Relaxed surfaces of CdAs2 (I4122)

Miller indices refer to the conventional cell with roughly a = 8.0 Å, c = 4.7 Å. A slab's termination, or an adsorbate's site, needn't be the most stable one. Unless it was free, the lattice is the bulk crystal's, which may come from another functional.

A (110) slab (24 As and 12 Cd atoms), relaxed in r2SCAN+D3(BJ) with the first 14 atoms held:
36
Lattice="6.1014 0 0 2.4977 8.6582 0 0 0 31.2789" pbc="T T F"
Cd 5.2 2.165 12.823
Cd 3.399 6.494 12.823
As 0.761 0.952 14.571
As 3.538 3.377 14.571
As 5.061 5.281 14.571
As 7.838 7.706 14.571
Cd 3.051 0 15.639
Cd 1.249 4.329 15.639
As 6.412 2.034 16.708
As 3.989 2.295 16.708
As 4.61 6.363 16.708
As 2.187 6.624 16.708
Cd 0 0 18.456
Cd 4.3 4.329 18.456
Cd 8.594 8.653 7.884
As 5.887 3.256 8.855
As 2.712 5.399 8.855
As 4.298 1.419 8.962
As 4.299 7.238 8.96
Cd 1.915 2.25 10.093
Cd 6.683 6.407 10.091
As 4.876 0.163 11.033
As 3.722 8.494 11.031
As 5.517 4.198 11.085
As 3.082 4.46 11.086
As 4.486 1.168 20.229
As 5.924 3.17 20.228
As 2.643 5.528 20.249
As 4.16 7.463 20.25
Cd 2.153 2.165 20.719
Cd 6.454 6.5 21.46
As 1.131 0.119 22.327
As 3.176 4.216 22.324
As 4.805 0.218 22.439
As 5.604 4.122 22.438
Cd 3.399 6.496 23.394

A (110) slab (24 As and 12 Cd atoms), relaxed in r2SCAN+D3(BJ):
36
Lattice="4.6891 0 0 0 11.2659 0 0 0 31.2789" pbc="T T F"
Cd 0 0 7.766
As 0.682 4.631 8.848
As 4.007 6.635 8.848
As 1.914 1.157 8.993
As 2.775 10.109 8.993
Cd 3.663 3.083 10.088
Cd 1.026 8.183 10.088
As 0.571 1.09 11.061
As 1.713 4.58 11.074
As 2.976 6.686 11.074
As 4.118 10.176 11.061
Cd 2.345 0 12.798
Cd 0 5.633 12.851
As 4.108 1.073 14.536
As 0.581 10.193 14.536
As 2.932 4.566 14.604
As 1.757 6.7 14.604
Cd 1.167 2.816 15.639
Cd 3.522 8.449 15.639
As 2.932 1.067 16.675
As 4.108 4.56 16.743
As 0.581 6.706 16.743
As 1.757 10.199 16.675
Cd 0 0 18.428
Cd 2.345 5.633 18.481
As 1.713 1.053 20.205
As 0.571 4.543 20.217
As 4.118 6.723 20.217
As 2.976 10.213 20.205
Cd 3.663 2.55 21.191
Cd 1.026 8.716 21.191
As 1.914 4.476 22.286
As 2.775 6.79 22.286
As 0.682 1.002 22.431
As 4.007 10.264 22.431
Cd 0 5.633 23.513

A (110) slab (32 As and 16 Cd atoms), relaxed in r2SCAN+D3(BJ) with the first 14 atoms held:
48
Lattice="6.1014 0 0 2.4977 8.6582 0 0 0 36.9118" pbc="T T F"
Cd 3.051 0 15.639
Cd 1.249 4.329 15.639
As 6.412 2.034 16.708
As 3.989 2.295 16.708
As 4.61 6.363 16.708
As 2.187 6.624 16.708
Cd 0 0 18.456
Cd 4.3 4.329 18.456
As 4.439 1.213 20.204
As 5.962 3.116 20.204
As 2.637 5.542 20.204
As 4.16 7.445 20.204
Cd 2.15 2.165 21.272
Cd 6.449 6.494 21.272
Cd 0.007 0.007 7.884
As 5.888 3.257 8.853
As 2.709 5.4 8.854
As 4.3 1.419 8.961
As 4.299 7.236 8.962
Cd 1.914 2.244 10.09
Cd 6.683 6.414 10.091
As 4.877 0.168 11.034
As 3.722 8.49 11.035
As 5.516 4.202 11.081
As 3.081 4.455 11.082
Cd 5.231 2.175 12.823
Cd 3.368 6.482 12.823
As 0.764 0.948 14.571
As 3.541 3.374 14.567
As 5.059 5.284 14.567
As 7.835 7.711 14.571
As 5.512 4.206 22.336
As 3.087 4.452 22.336
As 4.889 0.137 22.351
As 3.71 8.521 22.351
Cd 5.148 2.211 24.09
Cd 3.453 6.448 24.088
As 0.713 1.007 25.834
As 7.888 7.649 25.835
As 3.53 3.366 25.907
As 5.065 5.287 25.906
Cd 5.549 8.655 26.324
Cd 7.349 4.328 27.126
As 4.073 2.035 27.969
As 4.522 6.619 27.968
As 6.502 1.934 28.058
As 2.093 6.719 28.059
Cd 4.303 4.327 29.025
